Relaxed point defects in Sr4Ti3O10 (I4/mmm)

Each is one defect in a periodic cell, named by the atoms that it adds and removes. Nearby atoms may have rearranged, and its site needn't be the most stable one. Unless it was free, the lattice is the bulk crystal's, which may come from another functional.

One interstitial Au atom (AuO50Sr20Ti15, charge +3), loosely relaxed in r2SCAN:
86
Lattice="7.8094 3.9047 0 3.9047 -7.8094 0 1.9523 1.9523 -14.0729" pbc="T T T"
O 11.703 1.937 -14.071
O 5.877 -0.018 -14.045
O 9.751 3.91 -14.045
Sr 7.817 -3.991 -12.157
Sr 3.908 0.001 -12.157
Sr 11.71 0.086 -12.157
O 5.905 -5.762 -12.105
O 5.816 -2.056 -12.102
O 9.765 -1.958 -12.098
Sr 7.781 -0.662 -12.148
Au 7.814 1.948 -12.089
O 9.802 1.941 -12.097
O 5.824 1.957 -12.099
Sr 7.846 4.559 -12.149
O 5.87 -0.01 -10.16
O 9.76 3.909 -10.16
Ti 5.868 -5.833 -10.076
O 5.861 -3.908 -10.076
O 9.798 -3.918 -10.108
O 3.897 -1.964 -10.136
Ti 5.851 -1.978 -10.074
O 7.807 -2.006 -10.107
O 11.722 -1.904 -10.108
O 9.736 0.006 -10.108
O 3.917 1.959 -10.135
O 7.812 1.951 -10.095
Ti 9.765 -1.952 -10.041
Ti 5.769 1.954 -9.991
Ti 9.856 1.954 -9.991
Sr 7.8 -0.035 -8.353
Sr 3.927 -3.928 -8.323
Sr 7.794 -3.881 -8.324
Sr 3.911 0.001 -8.328
Sr 7.83 3.937 -8.345
O 5.88 -5.87 -8.156
O 5.839 -1.943 -8.156
O 9.768 -1.957 -8.143
O 5.865 1.918 -8.143
O 9.762 1.984 -8.142
O 3.905 -3.92 -5.887
O 7.807 -3.904 -5.89
O 3.908 0.002 -5.905
O 7.808 -0.011 -5.91
O 7.814 3.91 -5.894
Sr 5.857 -5.858 -5.69
Sr 5.845 -1.965 -5.694
Sr 9.771 -1.959 -5.687
Sr 9.759 1.947 -5.691
Sr 5.863 1.966 -5.685
Ti 3.899 -3.904 -3.98
Ti 7.808 -3.905 -3.989
Ti 3.912 0.003 -4.02
Ti 7.804 -0.007 -4.025
Ti 7.818 3.904 -3.986
O 3.907 -5.86 -3.898
O 5.854 -3.906 -3.897
O 9.767 -3.908 -3.9
O 3.9 -1.951 -3.924
O 7.808 -1.952 -3.911
O 1.964 -0.006 -3.913
O 5.859 -0.001 -3.924
O 9.753 -0.002 -3.912
O 3.908 1.948 -3.91
O 7.814 1.947 -3.929
Sr 5.843 -5.834 -2.009
O 3.875 -3.885 -1.962
O 7.812 -3.907 -1.973
Sr 1.952 -1.953 -2.026
Sr 5.852 -1.974 -1.982
Sr 9.778 -1.975 -2.009
O 3.933 -0.027 -1.966
O 7.786 0.018 -1.965
Sr 5.865 1.975 -1.981
O 7.844 3.875 -1.965
Ti 3.913 -7.779 -0.084
O 3.911 -5.861 -0.074
O 5.856 -3.993 -0.054
Ti 3.898 -3.927 -0.08
Ti 7.81 -3.9 -0.108
O 9.771 -3.826 -0.054
Ti 3.822 0.001 -0.144
Ti 7.895 0.009 -0.146
O 7.765 -1.953 -0.014
O 1.97 0.004 0.001
O 5.861 -0.007 0
O 3.961 1.941 -0.018

One interstitial Au atom (AuO50Sr20Ti15, charge +1), loosely relaxed in r2SCAN:
86
Lattice="7.8094 3.9047 0 3.9047 -7.8094 0 1.9523 1.9523 -14.0729" pbc="T T T"
O 7.805 -1.95 -14.058
O 11.71 -1.933 -14.069
O 9.756 3.912 -14.07
O 9.769 -3.898 -14.047
O 7.805 1.958 -13.971
Sr 7.792 -3.891 -12.204
Sr 3.887 0.012 -12.204
Sr 7.782 -0.032 -12.182
Sr 11.703 0.011 -12.205
Sr 7.812 3.961 -12.184
O 5.906 -5.875 -12.147
O 5.79 -1.902 -12.134
O 9.759 -1.935 -12.132
O 5.697 1.938 -12.124
O 9.909 1.971 -12.126
O 7.801 1.963 -10.539
O 5.843 -3.894 -10.277
Ti 9.758 -1.947 -10.254
O 11.704 -1.817 -10.25
Ti 5.899 1.955 -10.259
Ti 9.696 1.968 -10.263
Ti 5.899 -5.811 -10.234
O 9.851 -3.911 -10.151
O 7.805 -2.075 -10.245
Ti 5.795 -1.973 -10.217
O 3.909 1.945 -10.163
O 3.875 -1.922 -10.142
O 5.925 -0.008 -10.114
O 9.661 0.019 -10.149
O 9.688 3.933 -10.129
Sr 7.819 -3.994 -8.409
Sr 3.871 -3.796 -8.406
Sr 3.892 0.008 -8.406
Sr 11.77 -3.246 -8.3
Sr 7.766 -0.656 -8.29
O 5.902 -5.719 -8.199
O 5.806 -2.074 -8.19
O 9.771 -1.944 -8.179
O 5.724 1.941 -8.11
O 9.804 1.977 -8.111
Au 7.761 1.968 -7.923
O 3.873 -3.91 -5.871
O 7.801 -3.876 -5.877
O 3.866 0.004 -5.882
O 7.846 4.125 -5.851
O 7.796 -0.22 -5.85
Sr 5.872 -5.815 -5.685
Sr 5.805 -1.976 -5.688
Sr 9.758 -1.943 -5.65
Sr 5.758 1.956 -5.635
Sr 9.806 1.973 -5.639
Ti 7.78 -0.003 -3.969
O 7.794 1.956 -4.019
Ti 7.799 3.923 -3.963
Ti 3.885 -3.91 -3.936
O 5.849 -3.895 -3.916
Ti 7.791 -3.876 -3.95
O 9.754 -3.909 -3.915
O 3.9 -1.943 -3.892
Ti 3.887 0.009 -3.943
O 5.843 0.008 -3.927
O 9.743 0.014 -3.865
O 3.879 1.956 -3.898
O 3.892 -5.831 -3.818
O 7.803 -1.968 -3.807
O 1.947 0 -3.85
O 3.938 -3.866 -1.95
O 7.764 3.873 -1.966
Sr 5.842 -5.842 -1.947
O 7.802 -3.939 -1.941
Sr 1.932 -1.946 -1.947
Sr 5.831 -1.941 -1.946
Sr 9.744 -1.946 -1.941
O 3.964 0.02 -1.945
O 7.734 0.048 -1.95
Sr 5.835 1.971 -1.946
Ti 3.875 -3.883 -0.051
Ti 7.787 -3.892 -0.055
Ti 11.701 -3.891 -0.06
O 1.945 0.014 -0.092
Ti 7.783 0.019 -0.053
O 9.76 0.003 -0.089
O 3.902 -5.846 -0.011
O 3.899 -1.932 -0.008
O 7.799 -1.939 -0.019
Ti 3.886 0.018 -0.042

One interstitial Au atom (AuO50Sr20Ti15, charge +2, atomic moments summing to 0.9 μB), loosely relaxed in r2SCAN:
86
Lattice="7.8094 3.9047 0 3.9047 -7.8094 0 1.9523 1.9523 -14.0729" pbc="T T T"
O 7.804 -1.954 -14.05
O 11.722 -1.953 -14.051
O 5.853 0.004 -14.07
O 7.811 1.952 -14.051
O 5.857 -3.909 -14.041
O 9.758 0.003 -14.041
O 11.699 1.95 -14.046
O 3.922 1.952 -14.048
O 5.863 3.904 -14.039
Sr 7.802 -3.895 -12.195
Sr 3.903 -0.002 -12.197
Sr 7.8 -0.027 -12.172
Sr 11.721 -0.012 -12.196
Sr 7.819 3.929 -12.168
O 5.9 -5.905 -12.118
O 9.762 -1.95 -12.116
O 5.815 -1.908 -12.112
O 5.901 1.929 -12.068
O 9.718 1.98 -12.072
O 5.857 -3.906 -10.261
Ti 5.881 -5.827 -10.207
O 7.803 -2.067 -10.24
O 3.874 -1.95 -10.156
Ti 5.83 -1.987 -10.209
Ti 9.759 -1.954 -10.243
O 11.716 -1.837 -10.242
O 3.931 1.949 -10.152
Ti 5.832 1.943 -10.224
Ti 9.783 1.958 -10.227
O 9.835 -3.911 -10.135
O 5.893 -0.019 -10.097
O 9.687 0.008 -10.138
O 7.807 1.954 -10.126
O 9.726 3.924 -10.098
Sr 7.822 -3.992 -8.378
Sr 3.891 -3.816 -8.376
Sr 3.905 -0.003 -8.369
Sr 11.748 -3.249 -8.305
Sr 7.77 -0.655 -8.303
O 5.898 -5.728 -8.187
O 5.813 -2.08 -8.181
O 9.762 -1.95 -8.158
O 5.777 1.939 -8.061
O 9.848 1.967 -8.062
Au 7.814 1.952 -7.872
O 3.908 -3.91 -5.857
O 7.798 -3.905 -5.857
O 7.788 -0.08 -5.875
O 3.903 -0.002 -5.854
O 7.824 3.975 -5.874
Sr 5.878 -5.834 -5.665
Sr 5.817 -1.984 -5.661
Sr 9.763 -1.956 -5.639
Sr 5.772 1.952 -5.586
Sr 9.843 1.953 -5.586
O 3.906 -5.861 -3.871
Ti 3.903 -3.925 -3.93
O 5.853 -3.909 -3.866
Ti 7.8 -3.89 -3.936
O 9.761 -3.907 -3.875
O 3.914 -1.956 -3.855
O 7.8 -1.955 -3.871
O 1.955 -0.008 -3.868
Ti 3.902 -0.001 -3.933
O 5.852 0.005 -3.869
Ti 7.797 -0.005 -3.946
O 9.753 -0.004 -3.881
O 7.807 1.948 -3.929
O 3.886 1.954 -3.863
Ti 7.813 3.902 -3.929
Sr 5.849 -5.86 -1.93
O 3.886 -3.916 -1.928
O 7.811 -3.903 -1.925
Sr 1.952 -1.958 -1.925
Sr 5.85 -1.962 -1.937
Sr 9.765 -1.957 -1.929
O 3.913 0.011 -1.926
O 7.802 -0.001 -1.939
Sr 5.857 1.963 -1.925
O 7.821 3.896 -1.941
Ti 3.912 -0.001 -0.051
Ti 7.802 -0.003 -0.056
Ti 3.9 -3.904 -0.027
Ti 7.807 -3.905 -0.041
Ti 0.006 -0.004 -0.023
O 7.813 1.946 0.001
